Relaxed crystal structures

CoP (Pnma), relaxed in r2SCAN:
{"group": "Pnma", "cell": {"a": 5.004, "b": 3.259, "c": 5.546}, "sites": [["Co", "4c", -0.0015, 0.25, 0.2014], ["P", "4c", 0.1923, 0.25, 0.581]]}

RuP (Pnma), relaxed in r2SCAN:
{"group": "Pnma", "cell": {"a": 5.527, "b": 3.187, "c": 6.121}, "sites": [["Ru", "4c", -0.0109, 0.25, 0.2068], ["P", "4c", 0.1899, 0.25, 0.5662]]}

RuP (Pnma), no spin, relaxed in r2SCAN:
{"group": "Pnma", "cell": {"a": 5.52, "b": 3.167, "c": 6.152}, "sites": [["Ru", "4c", -0.0117, 0.25, 0.2071], ["P", "4c", 0.19, 0.25, 0.565]]}

RuIrP2 (P21/m), relaxed in r2SCAN:
{"group": "P2_1/m", "cell": {"a": 5.456, "b": 3.484, "c": 5.881, "beta": 89.56}, "sites": [["Ru", "2e", 0.9789, 0.25, 0.2058], ["Ir", "2e", 0.4785, 0.25, 0.2938], ["P", "2e", 0.1789, 0.25, 0.5802], ["P", "2e", 0.6932, 0.25, 0.9177]]}

WP2 (Cmc21), relaxed in r2SCANh:
{"group": "Cmc2_1", "cell": {"a": 3.169, "b": 11.143, "c": 4.98}, "sites": [["W", "4a", 0, 0.0934, 0], ["P", "4a", 0, 0.2994, 0.8014], ["P", "4a", 0, 0.431, 0.118]]}

OsP4 (P21/c), relaxed in r2SCAN:
{"group": "P2_1/c", "cell": {"a": 4.708, "b": 4.694, "c": 7.122, "beta": 80.36}, "sites": [["Os", "2a", 0, 0, 0], ["P", "4e", 0.2162, 0.81, 0.2514], ["P", "4e", 0.378, 0.1516, 0.4109]]}

OsP4 (P-1), relaxed in r2SCAN:
{"group": "P-1", "cell": {"a": 4.735, "b": 7.177, "c": 7.567, "alpha": 111.22, "beta": 90.36, "gamma": 100.45}, "sites": [["Os", "1a", 0, 0, 0], ["Os", "2i", 0.0594, 0.6281, 0.3284], ["P", "2i", 0.1788, 0.1615, 0.7849], ["P", "2i", 0.2057, 0.7037, 0.8767], ["P", "2i", 0.2724, 0.4271, 0.4509], ["P", "2i", 0.3412, 0.9138, 0.5611], ["P", "2i", 0.3915, 0.1701, 0.2311], ["P", "2i", 0.4008, 0.6334, 0.1007]]}

WP2 (C2/m), relaxed in r2SCANh:
{"group": "C2/m", "cell": {"a": 8.454, "b": 3.17, "c": 7.479, "beta": 119.42}, "sites": [["W", "4i", 0.1585, 0, 0.2072], ["P", "4i", 0.4, 0, 0.0993], ["P", "4i", 0.1379, 0, 0.5242]]}

Ru3OsP4 (Pm), relaxed in r2SCAN:
{"group": "Pm", "cell": {"a": 5.548, "b": 3.177, "c": 6.155, "beta": 90.31}, "sites": [["Os", "1a", 0.989, 0, 0.207], ["Ru", "1a", 0.4878, 0, 0.3015], ["Ru", "1b", 0.0192, 0.5, 0.792], ["Ru", "1b", 0.5189, 0.5, 0.7159], ["P", "1a", 0.1939, 0, 0.5706], ["P", "1a", 0.6935, 0, 0.9374], ["P", "1b", 0.8108, 0.5, 0.4397], ["P", "1b", 0.3137, 0.5, 0.0701]]}

RuP (P-1), relaxed in r2SCAN:
{"group": "P-1", "cell": {"a": 6.395, "b": 6.917, "c": 8.442, "alpha": 111.01, "beta": 100.91, "gamma": 103.55}, "sites": [["Ru", "2i", 0.0105, 0.2894, 0.0173], ["Ru", "2i", 0.0182, 0.7929, 0.5154], ["Ru", "2i", 0.3027, 0.2206, 0.8093], ["Ru", "2i", 0.3122, 0.714, 0.3036], ["Ru", "2i", 0.3323, 0.308, 0.3318], ["Ru", "2i", 0.3356, 0.8116, 0.8301], ["P", "2i", 0.0266, 0.9424, 0.8317], ["P", "2i", 0.0952, 0.4399, 0.7889], ["P", "2i", 0.2348, 0.567, 0.5339], ["P", "2i", 0.3188, 0.0774, 0.4971], ["P", "2i", 0.3581, 0.934, 0.1586], ["P", "2i", 0.4417, 0.4264, 0.1202]]}

RuP (P213), relaxed in r2SCAN:
{"group": "P2_13", "cell": {"a": 4.872}, "sites": [["Ru", "4a", 0.0803, 0.0803, 0.0803], ["P", "4a", 0.8156, 0.8156, 0.8156]]}

TcP (P213), no spin, relaxed in r2SCAN:
{"group": "P2_13", "cell": {"a": 4.792}, "sites": [["Tc", "4a", 0.1065, 0.1065, 0.1065], ["P", "4a", 0.8247, 0.8247, 0.8247]]}
